Relaxed structures from a DFT study of SiClI3 adsorbed on Si-terminated C49-TiSi2(021) (axes a < c < b)

They can include metastable forms and reference structures, such as a clean host or a free molecule. Learned potentials proposed many of the starting structures, and made any amorphous part.

A slab (ClI3Si61Ti30), relaxed in rev-vdW-DF2 with the first 50 atoms held:
95
Lattice="11.7086 0 0 -1.6479 11.592 0 0 0 27.5" pbc="T T F"
Si 1.822 2.099 6
Si 10.859 4.418 6
Si 8.188 6.736 6
Si 5.517 9.055 6
Si 2.845 11.373 6
Si 8.806 2.053 6.371
Si 6.135 4.371 6.371
Si 3.464 6.689 6.371
Si 0.793 9.008 6.371
Si 9.83 11.326 6.371
Ti 7.108 0.096 7.026
Ti 4.437 2.414 7.026
Ti 1.766 4.732 7.026
Ti -0.906 7.051 7.026
Ti 8.132 9.369 7.026
Ti 11.299 2.226 7.299
Ti 8.627 4.544 7.299
Ti 5.956 6.863 7.299
Ti 3.285 9.181 7.299
Ti 0.614 11.499 7.299
Si 9.6 0.269 7.954
Si 6.929 2.587 7.954
Si 4.258 4.906 7.954
Si 1.586 7.224 7.954
Si -1.085 9.543 7.954
Si 4.876 0.222 8.325
Si 2.205 2.541 8.325
Si -0.466 4.859 8.325
Si 8.571 7.177 8.325
Si 5.9 9.496 8.325
Si 0.732 0.844 9.162
Si 9.77 3.162 9.162
Si 7.098 5.481 9.162
Si 4.427 7.799 9.162
Si 1.756 10.117 9.162
Si 7.717 0.797 9.533
Si 5.045 3.115 9.533
Si 2.374 5.434 9.533
Si -0.297 7.752 9.533
Si 8.74 10.07 9.533
Ti 3.347 1.158 10.188
Ti 0.676 3.477 10.188
Ti 9.713 5.795 10.188
Ti 7.042 8.114 10.188
Ti 4.371 10.432 10.188
Ti 10.209 0.97 10.46
Ti 7.538 3.289 10.46
Ti 4.866 5.607 10.46
Ti 2.195 7.926 10.46
Ti -0.476 10.244 10.46
Si 5.842 1.339 11.132
Si 3.175 3.654 11.132
Si 0.502 5.974 11.135
Si 9.538 8.291 11.137
Si 6.867 10.612 11.135
Si 1.147 1.323 11.517
Si 10.184 3.642 11.517
Si 7.515 5.96 11.517
Si 4.843 8.277 11.517
Si 2.172 10.596 11.517
Si 8.714 1.949 12.328
Si 6.043 4.265 12.319
Si 3.374 6.583 12.329
Si 0.701 8.9 12.327
Si 9.736 11.221 12.327
Si 3.922 1.821 12.812
Si 1.262 4.139 12.8
Si 10.296 6.454 12.82
Si 7.612 8.783 12.819
Si 4.944 11.104 12.802
Ti 11.247 2.173 13.342
Ti 8.571 4.489 13.341
Ti 5.91 6.799 13.341
Ti 3.24 9.123 13.342
Ti 0.563 11.441 13.338
Ti 6.456 2.049 13.608
Ti 3.791 4.362 13.609
Ti 1.122 6.681 13.614
Ti 10.154 9.002 13.617
Ti 7.48 11.325 13.615
Si 4.793 0.127 14.369
Si 2.122 2.445 14.369
Si -0.52 4.743 14.361
Si 8.495 7.091 14.355
Si 5.794 9.423 14.362
Si 8.879 2.147 14.647
Si 6.204 4.45 14.639
Si 3.547 6.776 14.647
Si 0.873 9.097 14.643
Si 9.907 11.418 14.643
I 9.485 5.158 17.589
I 6.462 7.793 17.619
I 5.734 3.9 18.323
Si 7.337 5.734 18.647
Cl 7.62 6.034 20.66

A slab (ClI3Si61Ti30), relaxed in rev-vdW-DF2 with the first 50 atoms held:
95
Lattice="11.7086 0 0 -1.6479 11.592 0 0 0 27.5" pbc="T T F"
Si 1.822 2.099 6
Si 10.859 4.418 6
Si 8.188 6.736 6
Si 5.517 9.055 6
Si 2.845 11.373 6
Si 8.806 2.053 6.371
Si 6.135 4.371 6.371
Si 3.464 6.689 6.371
Si 0.793 9.008 6.371
Si 9.83 11.326 6.371
Ti 7.108 0.096 7.026
Ti 4.437 2.414 7.026
Ti 1.766 4.732 7.026
Ti -0.906 7.051 7.026
Ti 8.132 9.369 7.026
Ti 11.299 2.226 7.299
Ti 8.627 4.544 7.299
Ti 5.956 6.863 7.299
Ti 3.285 9.181 7.299
Ti 0.614 11.499 7.299
Si 9.6 0.269 7.954
Si 6.929 2.587 7.954
Si 4.258 4.906 7.954
Si 1.586 7.224 7.954
Si -1.085 9.543 7.954
Si 4.876 0.222 8.325
Si 2.205 2.541 8.325
Si -0.466 4.859 8.325
Si 8.571 7.177 8.325
Si 5.9 9.496 8.325
Si 0.732 0.844 9.162
Si 9.77 3.162 9.162
Si 7.098 5.481 9.162
Si 4.427 7.799 9.162
Si 1.756 10.117 9.162
Si 7.717 0.797 9.533
Si 5.045 3.115 9.533
Si 2.374 5.434 9.533
Si -0.297 7.752 9.533
Si 8.74 10.07 9.533
Ti 3.347 1.158 10.188
Ti 0.676 3.477 10.188
Ti 9.713 5.795 10.188
Ti 7.042 8.114 10.188
Ti 4.371 10.432 10.188
Ti 10.209 0.97 10.46
Ti 7.538 3.289 10.46
Ti 4.866 5.607 10.46
Ti 2.195 7.926 10.46
Ti -0.476 10.244 10.46
Si 5.846 1.336 11.132
Si 3.174 3.656 11.135
Si 0.5 5.973 11.137
Si 9.539 8.293 11.135
Si 6.865 10.613 11.132
Si 1.147 1.323 11.517
Si 10.186 3.642 11.517
Si 7.515 5.959 11.517
Si 4.843 8.277 11.517
Si 2.171 10.597 11.517
Si 8.715 1.947 12.318
Si 6.045 4.265 12.328
Si 3.373 6.582 12.327
Si 0.699 8.902 12.327
Si 9.738 11.222 12.328
Si 3.932 1.82 12.803
Si 1.259 4.136 12.819
Si 10.283 6.464 12.821
Si 7.615 8.787 12.8
Si 4.946 11.095 12.812
Ti 11.242 2.171 13.34
Ti 8.581 4.481 13.341
Ti 5.911 6.805 13.342
Ti 3.234 9.123 13.338
Ti 0.562 11.446 13.342
Ti 6.461 2.043 13.608
Ti 3.793 4.363 13.614
Ti 1.117 6.683 13.617
Ti 10.152 9.006 13.615
Ti 7.479 11.322 13.609
Si 4.794 0.126 14.369
Si 2.148 2.426 14.362
Si -0.541 4.771 14.355
Si 8.463 7.108 14.361
Si 5.817 9.401 14.369
Si 8.875 2.132 14.639
Si 6.218 4.456 14.647
Si 3.544 6.778 14.644
Si 0.87 9.099 14.643
Si 9.903 11.42 14.646
I 0.395 2.809 17.617
I 9.117 5.483 17.587
I 8.327 1.606 18.317
Si 9.951 3.421 18.642
Cl 10.211 3.738 20.656

A slab (ClI3Si61Ti30), relaxed in rev-vdW-DF2 with the first 50 atoms held:
95
Lattice="11.7086 0 0 -1.6479 11.592 0 0 0 27.5" pbc="T T F"
Si 1.822 2.099 6
Si 10.859 4.418 6
Si 8.188 6.736 6
Si 5.517 9.055 6
Si 2.845 11.373 6
Si 8.806 2.053 6.371
Si 6.135 4.371 6.371
Si 3.464 6.689 6.371
Si 0.793 9.008 6.371
Si 9.83 11.326 6.371
Ti 7.108 0.096 7.026
Ti 4.437 2.414 7.026
Ti 1.766 4.732 7.026
Ti -0.906 7.051 7.026
Ti 8.132 9.369 7.026
Ti 11.299 2.226 7.299
Ti 8.627 4.544 7.299
Ti 5.956 6.863 7.299
Ti 3.285 9.181 7.299
Ti 0.614 11.499 7.299
Si 9.6 0.269 7.954
Si 6.929 2.587 7.954
Si 4.258 4.906 7.954
Si 1.586 7.224 7.954
Si -1.085 9.543 7.954
Si 4.876 0.222 8.325
Si 2.205 2.541 8.325
Si -0.466 4.859 8.325
Si 8.571 7.177 8.325
Si 5.9 9.496 8.325
Si 0.732 0.844 9.162
Si 9.77 3.162 9.162
Si 7.098 5.481 9.162
Si 4.427 7.799 9.162
Si 1.756 10.117 9.162
Si 7.717 0.797 9.533
Si 5.045 3.115 9.533
Si 2.374 5.434 9.533
Si -0.297 7.752 9.533
Si 8.74 10.07 9.533
Ti 3.347 1.158 10.188
Ti 0.676 3.477 10.188
Ti 9.713 5.795 10.188
Ti 7.042 8.114 10.188
Ti 4.371 10.432 10.188
Ti 10.209 0.97 10.46
Ti 7.538 3.289 10.46
Ti 4.866 5.607 10.46
Ti 2.195 7.926 10.46
Ti -0.476 10.244 10.46
Si 5.847 1.336 11.133
Si 3.173 3.656 11.135
Si 0.5 5.972 11.138
Si 9.539 8.293 11.135
Si 6.866 10.613 11.133
Si 1.148 1.323 11.515
Si 10.185 3.641 11.515
Si 7.514 5.96 11.515
Si 4.842 8.278 11.517
Si 2.171 10.596 11.517
Si 8.713 1.945 12.316
Si 6.047 4.266 12.331
Si 3.372 6.581 12.327
Si 0.699 8.902 12.327
Si 9.738 11.223 12.33
Si 3.935 1.821 12.799
Si 1.258 4.135 12.822
Si 10.283 6.465 12.819
Si 7.615 8.789 12.799
Si 4.946 11.095 12.813
Ti 11.244 2.17 13.334
Ti 8.581 4.483 13.334
Ti 5.91 6.808 13.341
Ti 3.235 9.123 13.339
Ti 0.565 11.447 13.341
Ti 6.465 2.044 13.61
Ti 3.794 4.362 13.616
Ti 1.116 6.682 13.617
Ti 10.15 9.007 13.616
Ti 7.479 11.325 13.611
Si 4.794 0.129 14.368
Si 2.15 2.42 14.358
Si -0.55 4.766 14.351
Si 8.462 7.104 14.358
Si 5.819 9.401 14.368
Si 8.88 2.138 14.641
Si 3.542 6.777 14.644
Si 0.868 9.097 14.644
Si 9.905 11.425 14.65
Si 6.224 4.459 14.65
I 0.923 3.383 17.641
I 9.641 6.074 17.662
I 8.846 2.184 18.216
Si 10.472 3.984 18.655
Cl 10.681 4.197 20.689

A slab (ClI3Si61Ti30), relaxed in rev-vdW-DF2 with the first 50 atoms held:
95
Lattice="11.7086 0 0 -1.6479 11.592 0 0 0 27.5" pbc="T T F"
Si 1.822 2.099 6
Si 10.859 4.418 6
Si 8.188 6.736 6
Si 5.517 9.055 6
Si 2.845 11.373 6
Si 8.806 2.053 6.371
Si 6.135 4.371 6.371
Si 3.464 6.689 6.371
Si 0.793 9.008 6.371
Si 9.83 11.326 6.371
Ti 7.108 0.096 7.026
Ti 4.437 2.414 7.026
Ti 1.766 4.732 7.026
Ti -0.906 7.051 7.026
Ti 8.132 9.369 7.026
Ti 11.299 2.226 7.299
Ti 8.627 4.544 7.299
Ti 5.956 6.863 7.299
Ti 3.285 9.181 7.299
Ti 0.614 11.499 7.299
Si 9.6 0.269 7.954
Si 6.929 2.587 7.954
Si 4.258 4.906 7.954
Si 1.586 7.224 7.954
Si -1.085 9.543 7.954
Si 4.876 0.222 8.325
Si 2.205 2.541 8.325
Si -0.466 4.859 8.325
Si 8.571 7.177 8.325
Si 5.9 9.496 8.325
Si 0.732 0.844 9.162
Si 9.77 3.162 9.162
Si 7.098 5.481 9.162
Si 4.427 7.799 9.162
Si 1.756 10.117 9.162
Si 7.717 0.797 9.533
Si 5.045 3.115 9.533
Si 2.374 5.434 9.533
Si -0.297 7.752 9.533
Si 8.74 10.07 9.533
Ti 3.347 1.158 10.188
Ti 0.676 3.477 10.188
Ti 9.713 5.795 10.188
Ti 7.042 8.114 10.188
Ti 4.371 10.432 10.188
Ti 10.209 0.97 10.46
Ti 7.538 3.289 10.46
Ti 4.866 5.607 10.46
Ti 2.195 7.926 10.46
Ti -0.476 10.244 10.46
Si 5.851 1.336 11.131
Si 3.182 3.666 11.149
Si 0.499 5.981 11.131
Si 9.535 8.288 11.136
Si 6.863 10.606 11.136
Si 1.11 1.279 11.492
Si 10.171 3.64 11.509
Si 7.501 5.953 11.516
Si 4.838 8.265 11.516
Si 2.172 10.582 11.509
Si 8.697 1.937 12.319
Si 6.03 4.257 12.319
Si 3.366 6.569 12.319
Si 0.694 8.883 12.319
Si 9.713 11.191 12.329
Si 3.958 1.811 12.826
Si 1.236 4.174 12.826
Si 10.282 6.454 12.814
Si 7.611 8.769 12.809
Si 4.943 11.088 12.814
Ti 11.208 2.165 13.319
Ti 8.569 4.486 13.324
Ti 5.896 6.793 13.338
Ti 3.235 9.115 13.324
Ti 0.566 11.401 13.319
Ti 6.454 2.059 13.605
Ti 1.13 6.679 13.605
Ti 10.148 8.988 13.617
Ti 7.47 11.312 13.617
Ti 3.806 4.386 13.678
Si 1.974 2.275 14.168
Si 4.806 0.096 14.376
Si -0.581 4.771 14.376
Si 8.47 7.066 14.362
Si 5.803 9.38 14.362
Si 8.873 2.144 14.64
Si 0.874 9.087 14.64
Si 9.901 11.408 14.646
Si 6.228 4.439 14.701
Si 3.519 6.791 14.701
I 2.905 3.349 16.287
I 6.921 4.861 17.379
I 3.846 7.541 17.376
Si 4.585 5.285 18.752
Cl 5.448 6.28 20.407
